Relaxed structures from a DFT study of one H2O molecule in porous organosilicate glass (SiCOH) with two methyl groups to three Si (modelled as Si27C18O45H54)

They can include metastable forms, forms that only their symmetry keeps from distorting, and reference structures, such as a clean host or a free molecule. Many lattices were held, and may come from another functional. Learned potentials proposed many of the starting structures, and made any amorphous part.

A cell of the film with one added H2O (18 C, 56 H, 46 O and 27 Si atoms), relaxed in r2SCAN+rVV10:
147
Lattice="13.2797 -0.2623 0.3669 -0.2554 13.3476 0.0317 0.3638 0.0324 12.6453" pbc="T T T"
Si 6.639 3.282 0.309
O 3.383 0.453 0.53
O 10.121 1.546 0.455
O 8.247 3.391 0.506
O 4.185 6.508 0.608
O 5.032 8.985 0.637
Si 3.712 8.048 0.705
O 6.71 10.982 0.725
Si 11.988 4.676 0.948
Si 12.084 12.344 1.022
Si 7.439 12.367 1.082
O 11.669 8.35 1.167
Si 9.529 2.775 1.3
H 1.371 2.504 1.373
O 6.59 0.097 1.545
O 10.643 3.918 1.458
O 5.978 2.646 1.637
H 12.526 1.322 1.7
H 0.626 5.989 1.682
H 2.913 3.263 1.769
O 12.008 10.904 1.753
Si 3.048 0.852 2.067
C 2.207 2.483 2.077
O 2.923 8.244 2.088
O 0.554 9.36 2.062
C 12.369 0.366 2.21
Si 12.26 9.397 2.247
O 8.522 12.119 2.253
C 12.988 5.229 2.385
Si 5.973 1.265 2.479
H -0.003 4.643 2.646
H 11.408 0.424 2.732
O 9.081 2.267 2.758
O 1.929 13.035 2.822
H 13.163 0.218 2.944
O 4.462 0.919 2.894
H 12.419 5.936 2.999
Si 1.863 9.088 2.982
H 1.833 2.738 3.073
O 2.553 10.514 3.36
O 11.494 9.154 3.65
O 6.841 1.427 3.833
Si 8.589 12.017 3.882
Si 2.054 11.919 4.005
Si 8.438 1.648 4.115
H 1.024 7.158 4.248
H 6.897 10.263 4.181
H 6.164 11.867 4.205
O 9.874 11.135 4.276
O 9.088 0.185 4.413
C 1.436 8.14 4.499
C 7.031 11.289 4.54
O 0.551 11.698 4.579
H 11.706 0.012 4.862
H 8.826 8.222 4.871
Si 10.668 9.845 4.867
H 4.233 12.473 5.003
H 2.321 7.986 5.125
H 0.689 8.682 5.089
H 8.253 3.756 5.327
C 3.198 12.444 5.347
C 8.701 2.779 5.528
C 9.531 8.61 5.613
H 7.019 11.274 5.635
H 3.202 0.097 5.679
H 9.769 2.926 5.717
C 12.122 -0.079 5.866
H 12.812 0.758 6.028
H 10.097 7.763 6.013
O 11.697 10.395 6.002
Si 12.723 11.654 6.115
H 3.128 11.749 6.191
H 8.25 2.377 6.44
H 8.958 9.047 6.436
H 11.301 0.023 6.58
O 0.177 11.846 7.202
H 1.817 1.329 7.409
H 11.749 2.78 7.798
H 10.231 1.882 7.916
H 3.056 3.867 8.023
H 2.926 0.16 8.153
C 1.967 0.671 8.273
H 6.256 0.836 8.275
C 10.996 2.405 8.498
H 4.506 4.748 8.512
Si 0.319 12.829 8.492
H 0.444 4.682 8.581
H 7.093 2.354 8.659
C 3.481 4.503 8.807
H 2.907 5.433 8.832
H 1.169 8.974 8.915
O 12.446 0.008 8.998
H 10.526 3.258 9
C 6.809 1.372 9.053
H 2.037 1.293 9.17
H 2.39 7.71 9.155
H 2.859 9.417 9.166
H 7.731 0.821 9.271
C 2.077 8.711 9.468
Si 11.715 1.257 9.734
O 0.558 11.884 9.794
C 13.351 4.67 9.947
H 12.279 4.873 9.865
H 0.569 5.85 9.911
H 6.298 5.94 9.927
H 11.464 7.662 10.141
H 5.018 7.149 10.158
H 5.388 9.771 10.227
O 4.401 2.308 10.318
Si 3.454 3.622 10.43
H 6.427 11.205 10.353
O 10.502 0.649 10.643
Si 5.818 1.561 10.586
O 12.818 1.963 10.706
C 5.814 6.591 10.662
H 7.1 9.597 10.652
O 1.949 3.155 10.817
Si 0.368 3.554 10.77
C 6.213 10.222 10.787
O 10.061 4.646 10.908
H 11.618 9.276 10.861
H 6.566 7.308 11.006
C 11.32 8.24 11.06
O 2.772 12.435 11.084
O 5.462 0.097 11.203
Si 1.274 11.836 11.237
H 10.251 8.241 11.296
Si 1.786 8.8 11.285
H 9.406 4.26 11.509
H 10.556 5.266 11.47
O 4.028 4.562 11.626
O 6.699 2.406 11.66
O 0.615 7.769 11.745
O 1.31 10.294 11.716
Si 5.182 5.609 12.086
O 3.152 8.423 12.065
Si 3.992 12.794 12.085
Si 10.316 0.251 12.191
O 0.494 12.692 12.355
O 8.571 12.985 12.426
Si 12.296 7.545 12.45
O 13.205 3.705 12.647
Si 5.792 10.419 12.569
O 6.428 4.797 12.743
O 11.848 5.992 12.704
O 11.16 12.511 12.675
O 4.527 11.43 12.764

A cell of the film with one added H2O (18 C, 56 H, 46 O and 27 Si atoms), relaxed in r2SCAN+rVV10:
147
Lattice="13.2797 -0.2623 0.3669 -0.2554 13.3476 0.0317 0.3638 0.0324 12.6453" pbc="T T T"
O 4.215 11.433 0.15
Si 6.665 3.279 0.266
O 10.144 1.554 0.397
O 3.381 0.474 0.521
O 8.255 3.38 0.52
O 4.202 6.513 0.603
O 5.044 8.992 0.636
Si 3.727 8.049 0.72
O 6.765 10.945 0.743
Si 11.988 4.669 0.988
Si 12.107 12.349 1.027
Si 7.457 12.367 1.089
O 11.593 8.379 1.176
Si 9.538 2.755 1.283
H 1.354 2.521 1.407
O 6.576 0.063 1.537
O 10.656 3.887 1.484
O 5.955 2.612 1.559
H 12.516 1.33 1.698
H 0.624 5.963 1.747
H 8.098 9.433 1.662
H 2.907 3.277 1.768
H 9.451 8.697 1.785
O 12.081 10.908 1.758
O 0.558 9.273 2.018
Si 3.045 0.866 2.061
C 2.208 2.497 2.089
O 2.958 8.231 2.116
C 12.371 0.374 2.21
Si 12.277 9.392 2.25
O 8.664 8.955 2.286
O 8.548 12.148 2.254
Si 5.967 1.262 2.446
C 12.982 5.204 2.439
H 11.406 0.418 2.726
O 9.115 2.179 2.724
O 1.921 13.045 2.804
H 13.163 0.24 2.949
O 4.461 0.92 2.884
Si 1.861 9.067 2.972
H 1.857 2.748 3.096
H 13.263 4.35 3.063
H 12.411 5.908 3.053
O 2.513 10.517 3.317
O 11.54 9.169 3.666
O 6.837 1.454 3.792
Si 8.605 11.991 3.882
Si 2.037 11.922 3.98
Si 8.437 1.627 4.091
H 6.18 11.715 4.125
H 7.013 10.154 4.163
H 1.039 7.154 4.271
O 9.932 11.18 4.286
O 9.036 0.159 4.446
C 1.426 8.15 4.505
C 7.066 11.193 4.503
O 0.538 11.713 4.563
H 8.852 8.243 4.812
H 11.708 0.021 4.87
Si 10.677 9.855 4.863
H 4.234 12.428 4.965
H 2.303 8.032 5.15
H 0.657 8.691 5.066
H 8.307 3.773 5.252
C 3.199 12.425 5.314
C 8.723 2.787 5.479
H 3.228 0.086 5.64
C 9.527 8.622 5.585
H 7.017 11.204 5.597
H 9.794 2.904 5.666
C 12.114 -0.077 5.877
H 10.087 7.779 6.001
O 11.705 10.39 6.014
H 12.8 0.76 6.056
Si 12.721 11.655 6.113
H 3.116 11.737 6.162
H 8.255 2.42 6.397
H 8.931 9.059 6.392
H 11.284 0.012 6.582
O 0.201 11.852 7.19
H 1.891 1.309 7.36
H 10.247 1.878 7.928
H 11.721 2.853 7.872
H 3.029 3.859 8.02
H 2.987 0.146 8.134
C 2.031 0.667 8.238
H 6.196 0.769 8.264
C 10.98 2.408 8.543
H 4.474 4.757 8.491
Si 0.37 12.841 8.469
H 7.015 2.314 8.556
H 0.355 4.718 8.625
C 3.455 4.502 8.798
H 2.872 5.427 8.825
H 1.165 8.937 8.949
O 12.512 0.051 8.97
C 6.767 1.344 8.999
H 2.099 1.304 9.125
H 10.454 3.218 9.059
H 7.706 0.817 9.201
H 2.38 7.674 9.218
H 2.856 9.378 9.196
C 2.07 8.682 9.51
Si 11.741 1.243 9.746
O 0.596 11.908 9.782
H 6.257 5.972 9.891
C 13.326 4.692 10.015
H 12.259 4.936 10.001
H 0.581 5.855 9.97
H 5.002 7.191 10.18
H 11.488 7.663 10.151
H 5.38 9.845 10.231
O 4.407 2.322 10.315
Si 3.452 3.629 10.426
H 6.462 11.243 10.382
O 10.541 0.576 10.627
Si 5.828 1.571 10.561
H 7.09 9.608 10.633
O 12.804 1.977 10.738
C 5.802 6.613 10.653
O 1.95 3.153 10.82
Si 0.372 3.556 10.811
C 6.224 10.256 10.794
H 11.571 9.267 10.9
H 6.57 7.313 10.996
C 11.303 8.219 11.076
O 2.802 12.422 11.097
O 5.477 0.118 11.206
Si 1.292 11.853 11.235
H 10.23 8.179 11.286
Si 1.774 8.81 11.324
O 6.747 2.425 11.593
O 4.02 4.583 11.612
O 1.304 10.313 11.721
O 0.593 7.798 11.801
Si 5.189 5.613 12.076
O 3.141 8.441 12.105
Si 4.016 12.811 12.095
Si 10.333 0.227 12.188
O 0.501 12.724 12.335
O 8.58 12.978 12.424
Si 12.27 7.531 12.48
Si 5.816 10.428 12.582
O 13.221 3.7 12.689
O 6.435 4.79 12.71
O 11.161 12.482 12.701
O 11.859 5.986 12.756

A cell of the film with one added H2O (18 C, 56 H, 46 O and 27 Si atoms), relaxed in r2SCAN+rVV10:
147
Lattice="13.2797 -0.2623 0.3669 -0.2554 13.3476 0.0317 0.3638 0.0324 12.6453" pbc="T T T"
Si 6.631 3.261 0.283
O 10.136 1.542 0.437
O 3.388 0.434 0.522
O 8.22 3.341 0.544
O 4.214 6.497 0.6
Si 3.728 8.033 0.715
O 5.04 8.981 0.667
O 6.714 10.985 0.767
Si 11.955 4.709 0.926
Si 12.103 12.335 1.031
Si 7.452 12.373 1.088
O 11.671 8.35 1.166
Si 9.53 2.759 1.294
H 1.383 2.481 1.375
O 10.618 3.932 1.422
O 6.614 0.124 1.526
O 5.902 2.647 1.591
H 12.545 1.317 1.697
H 0.565 6.058 1.674
H 2.919 3.236 1.804
O 12.035 10.9 1.768
Si 3.056 0.821 2.063
C 2.211 2.45 2.089
O 2.926 8.207 2.095
O 0.558 9.332 2.071
C 12.387 0.364 2.211
Si 12.267 9.386 2.252
O 8.539 12.144 2.261
C 12.942 5.268 2.371
Si 5.966 1.279 2.456
H 11.423 0.424 2.728
O 9.149 2.239 2.769
O 1.944 12.994 2.811
H 13.178 0.22 2.949
O 4.471 0.887 2.891
H 13.255 4.417 2.983
H 12.356 5.95 2.997
Si 1.866 9.051 2.989
H 1.822 2.686 3.084
O 2.559 10.474 3.374
O 11.494 9.151 3.652
O 6.848 1.48 3.794
Si 8.586 12.016 3.888
Si 2.063 11.888 4.004
Si 8.445 1.653 4.109
H 6.91 10.237 4.138
H 1.015 7.121 4.247
H 6.16 11.832 4.164
O 9.879 11.144 4.282
O 9.052 0.179 4.444
C 1.434 8.099 4.502
C 7.027 11.26 4.511
O 0.559 11.679 4.58
H 8.825 8.228 4.849
H 11.712 -0.004 4.856
Si 10.666 9.846 4.866
H 4.246 12.43 5
H 2.318 7.938 5.127
H 0.691 8.644 5.094
H 8.275 3.771 5.313
C 3.209 12.418 5.343
C 8.704 2.787 5.523
C 9.519 8.614 5.601
H 6.993 11.234 5.605
H 3.225 0.078 5.662
H 9.771 2.917 5.725
C 12.133 -0.087 5.858
H 12.825 0.749 6.01
H 10.078 7.766 6.009
O 11.697 10.389 6.003
Si 12.73 11.643 6.113
H 3.13 11.733 6.194
H 8.232 2.394 6.428
H 8.935 9.052 6.417
H 11.315 0.02 6.575
O 0.182 11.839 7.202
H 1.863 1.302 7.404
H 11.715 2.832 7.845
H 10.236 1.867 7.923
H 3.046 3.871 8.024
H 2.958 0.127 8.161
H 6.217 0.818 8.249
C 2.002 0.647 8.272
C 10.974 2.403 8.527
H 4.504 4.746 8.502
Si 0.34 12.821 8.489
H 7.036 2.349 8.614
H 0.365 4.701 8.574
C 3.48 4.504 8.805
H 2.911 5.437 8.835
H 1.172 8.925 8.93
O 12.481 0.032 8.981
C 6.773 1.365 9.017
H 10.454 3.224 9.032
H 7.706 0.828 9.223
H 2.073 1.273 9.167
H 2.405 7.675 9.176
H 2.86 9.384 9.175
C 2.083 8.674 9.483
Si 11.729 1.249 9.742
O 0.556 11.881 9.797
H 12.258 4.934 9.928
H 0.577 5.86 9.902
H 6.267 5.943 9.882
C 13.326 4.691 9.957
H 11.569 7.758 10.107
H 5.005 7.165 10.156
H 5.453 9.757 10.244
O 4.379 2.291 10.309
Si 3.458 3.622 10.427
H 6.507 11.178 10.39
O 10.528 0.614 10.642
Si 5.803 1.549 10.564
C 5.808 6.595 10.633
O 12.811 1.983 10.715
H 7.152 9.561 10.711
O 1.945 3.179 10.816
Si 0.365 3.574 10.775
C 6.271 10.199 10.822
H 11.729 9.348 10.878
H 6.586 7.292 10.958
C 11.397 8.315 11.034
O 2.78 12.407 11.079
O 5.459 0.085 11.186
H 10.32 8.321 11.222
Si 1.279 11.817 11.237
Si 1.796 8.777 11.3
O 9.039 6.061 11.493
O 6.692 2.399 11.626
O 4.053 4.547 11.623
O 1.309 10.274 11.711
O 0.632 7.744 11.778
H 9.876 5.913 11.96
Si 5.202 5.609 12.063
H 8.363 5.66 12.058
O 3.169 8.418 12.076
Si 4 12.776 12.077
Si 10.332 0.232 12.195
Si 12.302 7.559 12.438
O 0.509 12.68 12.357
O 8.589 12.964 12.423
O 13.193 3.736 12.643
Si 5.814 10.408 12.593
O 6.475 4.802 12.696
O 11.808 6.014 12.672
O 11.176 12.497 12.688
O 4.544 11.418 12.759

A cell of the film with one added H2O (18 C, 56 H, 46 O and 27 Si atoms), relaxed in r2SCAN+rVV10:
147
Lattice="13.2797 -0.2623 0.3669 -0.2554 13.3476 0.0317 0.3638 0.0324 12.6453" pbc="T T T"
Si 6.656 3.27 0.285
O 10.133 1.537 0.436
O 3.379 0.434 0.511
O 8.248 3.367 0.536
O 4.204 6.498 0.594
O 5.045 8.973 0.605
Si 3.728 8.036 0.688
O 6.702 10.982 0.707
Si 11.986 4.631 0.995
Si 12.065 12.302 1.003
Si 7.402 12.382 1.058
H 1.318 2.457 1.348
Si 9.527 2.746 1.308
O 11.717 8.263 1.294
O 6.533 0.096 1.502
O 10.644 3.877 1.513
O 5.955 2.652 1.61
H 12.506 1.275 1.684
H 2.851 3.24 1.733
H 0.648 5.904 1.73
O 11.995 10.854 1.719
Si 3.03 0.836 2.043
C 2.159 2.45 2.047
O 2.952 8.23 2.079
O 0.61 9.411 2.086
C 12.357 0.318 2.194
O 8.478 12.168 2.245
Si 12.303 9.386 2.297
Si 5.945 1.27 2.447
C 13.005 5.153 2.433
H 11.402 0.372 2.725
H 0.006 4.56 2.687
O 9.098 2.187 2.758
O 1.934 13.002 2.803
H 13.161 0.172 2.918
O 4.435 0.938 2.879
H 1.787 2.702 3.045
Si 1.922 9.092 2.988
H 12.447 5.864 3.052
O 2.651 10.501 3.367
O 11.582 9.203 3.735
O 6.825 1.398 3.798
Si 8.546 11.99 3.861
Si 2.104 11.898 3.991
Si 8.415 1.613 4.11
H 1.036 7.178 4.243
H 6.907 10.194 4.177
O 9.856 11.127 4.21
H 6.125 11.775 4.173
O 9.049 0.143 4.462
C 1.492 8.139 4.501
C 7.008 11.229 4.519
O 0.604 11.609 4.557
H 11.719 0.072 4.855
Si 10.689 9.911 4.893
H 8.927 8.205 4.958
H 4.241 12.58 5.01
H 2.384 7.941 5.103
H 0.78 8.701 5.116
C 3.206 12.482 5.343
H 8.19 3.703 5.355
H 13.181 0.784 5.544
C 8.669 2.736 5.532
H 7.005 11.238 5.614
H 3.144 0.116 5.678
C 12.37 0.069 5.731
H 9.736 2.911 5.703
C 9.589 8.676 5.691
O 11.652 10.579 6.025
Si 12.801 11.73 6.069
H 10.179 7.887 6.168
H 3.173 11.78 6.184
H 8.247 2.301 6.444
H 9.213 13.051 6.409
H 8.971 9.148 6.461
H 11.796 0.433 6.586
O 0.236 11.919 7.163
O 9.064 12.789 7.332
H 1.811 1.408 7.456
H 9.886 12.373 7.623
H 11.699 2.839 7.842
H 10.21 1.874 7.947
H 3.016 3.816 8.037
H 2.929 0.233 8.179
H 6.164 0.878 8.236
C 1.964 0.733 8.306
C 10.962 2.415 8.531
H 4.464 4.714 8.497
Si 0.334 12.867 8.48
H 7.024 2.377 8.623
H 0.35 4.703 8.641
C 3.445 4.464 8.809
H 2.865 5.391 8.828
H 1.145 8.892 8.915
O 12.432 0.015 8.958
C 6.756 1.386 9.005
H 10.456 3.24 9.044
H 7.683 0.819 9.143
H 2.839 9.333 9.143
H 2.024 1.334 9.217
H 2.364 7.63 9.174
C 2.056 8.638 9.468
Si 11.705 1.244 9.735
O 0.553 11.898 9.765
H 6.228 5.926 9.869
C 13.315 4.671 10.031
H 12.248 4.913 10.012
H 0.566 5.832 9.996
H 4.967 7.142 10.149
H 5.409 9.768 10.194
O 4.394 2.297 10.347
H 11.408 7.734 10.258
H 6.453 11.196 10.325
Si 3.441 3.603 10.443
O 10.503 0.618 10.636
Si 5.822 1.549 10.573
C 5.776 6.578 10.624
H 7.116 9.588 10.634
O 12.812 1.941 10.706
O 1.938 3.134 10.841
Si 0.357 3.523 10.813
C 6.23 10.217 10.761
H 6.542 7.29 10.945
H 11.591 9.309 11.051
O 2.762 12.432 11.065
O 5.462 0.081 11.184
C 11.293 8.266 11.207
Si 1.268 11.824 11.211
Si 1.778 8.773 11.284
H 10.232 8.261 11.477
O 6.723 2.379 11.643
O 4.007 4.562 11.626
O 1.31 10.28 11.672
O 0.611 7.759 11.782
Si 5.181 5.595 12.065
O 3.151 8.412 12.06
Si 3.99 12.781 12.062
Si 10.304 0.236 12.188
O 0.471 12.664 12.33
O 8.549 12.998 12.413
Si 12.302 7.501 12.539
Si 5.795 10.411 12.539
O 13.183 3.634 12.693
O 6.438 4.781 12.692
O 4.519 11.409 12.731
O 11.13 12.476 12.671
O 11.879 5.947 12.755

A cell of the film with one added H2O (18 C, 56 H, 46 O and 27 Si atoms), relaxed in r2SCAN+rVV10:
147
Lattice="13.2797 -0.2623 0.3669 -0.2554 13.3476 0.0317 0.3638 0.0324 12.6453" pbc="T T T"
O 4.169 11.424 0.15
Si 6.675 3.297 0.297
O 10.138 1.562 0.428
O 3.396 0.494 0.521
O 8.265 3.406 0.551
O 4.216 6.515 0.602
Si 3.729 8.05 0.71
O 5.037 9.006 0.668
O 6.719 11.001 0.734
Si 12.021 4.642 0.975
Si 12.091 12.333 0.995
Si 7.449 12.389 1.079
O 11.703 8.313 1.181
Si 9.548 2.773 1.307
H 1.371 2.501 1.395
O 6.603 0.12 1.542
O 10.677 3.896 1.497
O 5.965 2.665 1.608
H 12.539 1.301 1.702
H 0.662 5.943 1.733
O 12.008 10.884 1.706
H 2.873 3.274 1.907
Si 3.059 0.85 2.068
C 2.177 2.458 2.133
O 2.925 8.221 2.09
O 0.578 9.384 2.059
C 12.38 0.34 2.199
Si 12.279 9.391 2.234
O 8.539 12.146 2.246
C 13.03 5.166 2.424
Si 5.979 1.293 2.466
H 11.418 0.391 2.72
H 0.05 4.558 2.65
O 9.128 2.221 2.76
O 1.97 12.99 2.788
H 13.173 0.18 2.932
O 4.473 0.935 2.892
Si 1.873 9.075 2.984
H 1.748 2.631 3.127
H 12.456 5.85 3.059
O 2.582 10.481 3.397
O 11.52 9.167 3.644
O 6.848 1.468 3.818
Si 8.587 12.009 3.873
Si 2.078 11.905 4
Si 8.448 1.64 4.113
H 6.914 10.226 4.111
H 0.971 7.146 4.205
H 6.16 11.82 4.16
O 9.881 11.136 4.261
O 9.056 0.166 4.442
C 1.417 8.106 4.482
C 7.03 11.245 4.494
O 0.567 11.699 4.558
H 11.732 0.038 4.855
H 8.865 8.214 4.86
Si 10.687 9.857 4.856
H 4.245 12.488 5.009
H 2.298 7.908 5.102
H 0.69 8.658 5.088
H 8.302 3.761 5.316
C 3.206 12.463 5.341
H 0.223 3.999 5.363
C 8.729 2.775 5.523
H 3.199 0.124 5.645
H 1.723 3.936 5.649
C 9.56 8.614 5.605
H 7.004 11.207 5.588
H 9.799 2.898 5.711
C 12.155 -0.055 5.855
O 0.879 3.537 5.901
H 12.852 0.777 6.016
H 10.133 7.776 6.014
O 11.709 10.417 5.991
Si 12.745 11.671 6.097
H 3.128 11.788 6.201
H 8.268 2.385 6.435
H 8.976 9.051 6.422
H 11.338 0.044 6.574
O 0.207 11.854 7.181
H 1.776 1.381 7.406
H 11.853 2.798 7.843
H 10.324 1.902 7.88
H 2.936 0.216 8.091
H 2.957 3.824 8.057
C 1.971 0.705 8.247
H 6.271 0.783 8.295
H 4.464 4.669 8.447
C 11.067 2.413 8.501
Si 0.351 12.832 8.473
H 7.086 2.323 8.622
H 0.38 4.65 8.62
C 3.448 4.464 8.799
H 2.904 5.412 8.834
H 1.206 8.966 8.908
O 12.463 -0.014 9.001
C 6.828 1.348 9.048
H 10.569 3.258 8.986
H 2.05 1.304 9.159
H 2.416 7.693 9.158
H 2.899 9.396 9.159
H 7.763 0.819 9.263
C 2.111 8.699 9.464
Si 11.748 1.237 9.739
O 0.611 11.882 9.766
H 6.249 5.948 9.88
C 13.364 4.647 10.01
H 12.3 4.905 10.002
H 0.632 5.806 9.951
H 4.994 7.17 10.16
H 11.498 7.648 10.153
O 4.444 2.316 10.325
H 5.367 9.778 10.258
Si 3.471 3.608 10.436
H 6.409 11.211 10.366
O 10.507 0.653 10.624
Si 5.859 1.561 10.593
C 5.799 6.602 10.635
O 12.837 1.934 10.73
H 7.082 9.605 10.671
O 1.978 3.118 10.844
Si 0.398 3.515 10.811
C 6.197 10.232 10.808
H 11.604 9.249 10.907
H 6.569 7.308 10.958
C 11.335 8.201 11.084
O 2.799 12.45 11.087
O 5.493 0.104 11.22
Si 1.304 11.839 11.22
H 10.267 8.167 11.319
Si 1.814 8.8 11.28
O 6.757 2.409 11.647
O 4.033 4.575 11.615
O 0.646 7.77 11.742
O 1.345 10.298 11.7
Si 5.196 5.615 12.071
O 3.18 8.43 12.065
Si 4.01 12.816 12.095
Si 10.322 0.261 12.178
O 0.501 12.689 12.327
O 8.578 12.999 12.417
Si 12.328 7.502 12.463
Si 5.792 10.438 12.593
O 13.232 3.644 12.691
O 6.451 4.804 12.706
O 11.92 5.952 12.726
O 11.166 12.517 12.651

A cell of the film with one added H2O (18 C, 56 H, 46 O and 27 Si atoms), relaxed in r2SCAN+rVV10:
147
Lattice="13.2797 -0.2623 0.3669 -0.2554 13.3476 0.0317 0.3638 0.0324 12.6453" pbc="T T T"
Si 6.62 3.307 0.262
O 10.101 1.611 0.404
O 8.206 3.434 0.528
O 3.382 0.475 0.587
O 4.145 6.526 0.6
O 4.993 9.002 0.65
Si 3.671 8.066 0.708
O 6.669 11.006 0.731
Si 11.948 4.703 0.976
Si 12.033 12.369 1.048
Si 7.38 12.394 1.111
O 11.612 8.374 1.181
Si 9.493 2.811 1.287
H 1.296 2.51 1.38
O 10.605 3.946 1.494
O 6.505 0.091 1.593
O 5.916 2.655 1.569
H 12.465 1.347 1.723
H 0.596 5.997 1.713
H 2.826 3.298 1.763
O 11.978 10.927 1.772
Si 3 0.898 2.104
C 2.132 2.512 2.084
O 2.879 8.251 2.092
O 0.501 9.361 2.078
C 12.318 0.391 2.235
Si 12.211 9.414 2.261
O 8.461 12.145 2.284
C 12.955 5.243 2.416
Si 5.928 1.318 2.471
O 9.067 2.235 2.73
H 11.358 0.442 2.76
O 1.911 13.073 2.874
H 13.116 0.252 2.967
O 4.413 1.026 2.952
H 13.238 4.393 3.044
H 12.392 5.954 3.029
Si 1.822 9.103 2.984
H 1.761 2.768 3.081
O 2.512 10.534 3.34
O 11.443 9.186 3.666
O 6.797 1.525 3.818
Si 8.529 12.041 3.912
Si 2.025 11.925 4.028
Si 8.403 1.685 4.102
H 6.87 10.257 4.22
H 6.107 11.846 4.217
H 1.009 7.179 4.273
O 9.829 11.176 4.302
O 9.001 0.211 4.448
C 1.411 8.168 4.514
C 6.982 11.289 4.568
O 0.52 11.696 4.592
H 4.02 1.926 4.717
H 11.684 0.031 4.871
H 8.785 8.255 4.882
Si 10.623 9.88 4.884
H 4.202 12.478 5.035
H 2.3 8.031 5.139
H 0.66 8.707 5.101
H 3.89 3.337 5.3
H 8.31 3.834 5.256
O 3.593 2.428 5.431
C 3.171 12.396 5.386
C 8.701 2.839 5.492
C 9.483 8.646 5.629
H 9.772 2.934 5.695
H 6.959 11.288 5.662
H 3.148 0.009 5.795
C 12.109 -0.052 5.871
H 12.812 0.778 6.016
H 10.049 7.802 6.034
O 11.655 10.424 6.019
Si 12.696 11.673 6.128
H 3.136 11.638 6.176
H 8.211 2.485 6.403
H 8.903 9.085 6.446
H 11.296 0.063 6.592
O 0.15 11.862 7.215
H 1.873 1.32 7.386
H 10.182 1.873 7.933
H 11.664 2.834 7.857
H 3.044 3.738 8.007
H 2.925 0.159 8.207
C 1.967 0.684 8.273
H 6.077 0.806 8.274
C 10.92 2.408 8.537
H 4.449 4.695 8.487
Si 0.311 12.857 8.493
H 6.922 2.333 8.575
H 0.301 4.707 8.62
H 2.821 5.341 8.737
C 3.424 4.429 8.768
H 1.126 9.026 8.931
O 12.437 0.046 8.99
C 6.676 1.356 9.005
H 10.402 3.229 9.042
H 7.615 0.817 9.172
H 2.013 1.326 9.158
H 2.33 7.745 9.172
H 2.823 9.445 9.177
C 2.031 8.752 9.483
Si 11.673 1.251 9.754
O 0.535 11.925 9.808
H 6.195 5.981 9.882
C 13.276 4.697 10.007
H 12.211 4.953 9.992
H 0.541 5.857 9.952
H 4.935 7.199 10.156
H 11.427 7.7 10.154
H 5.343 9.793 10.239
O 4.348 2.314 10.388
Si 3.393 3.623 10.429
H 6.379 11.229 10.367
O 10.465 0.608 10.643
Si 5.777 1.569 10.592
C 5.737 6.63 10.636
O 12.742 1.987 10.738
H 7.056 9.622 10.663
O 1.888 3.16 10.825
Si 0.311 3.565 10.81
C 6.167 10.245 10.799
H 11.556 9.304 10.896
H 6.502 7.336 10.971
C 11.27 8.262 11.08
O 2.729 12.498 11.127
O 5.441 0.115 11.246
H 10.201 8.247 11.314
Si 1.743 8.843 11.301
Si 1.236 11.882 11.258
O 6.719 2.423 11.607
O 3.944 4.615 11.593
O 1.287 10.341 11.738
O 0.569 7.819 11.76
Si 5.12 5.634 12.06
O 3.113 8.454 12.071
Si 3.962 12.823 12.123
Si 10.267 0.277 12.209
O 0.432 12.732 12.365
Si 12.248 7.558 12.468
O 8.512 13.046 12.472
Si 5.748 10.437 12.582
O 13.158 3.706 12.689
O 6.368 4.805 12.686
O 11.834 6.008 12.725
O 11.091 12.53 12.722
O 4.48 11.442 12.782
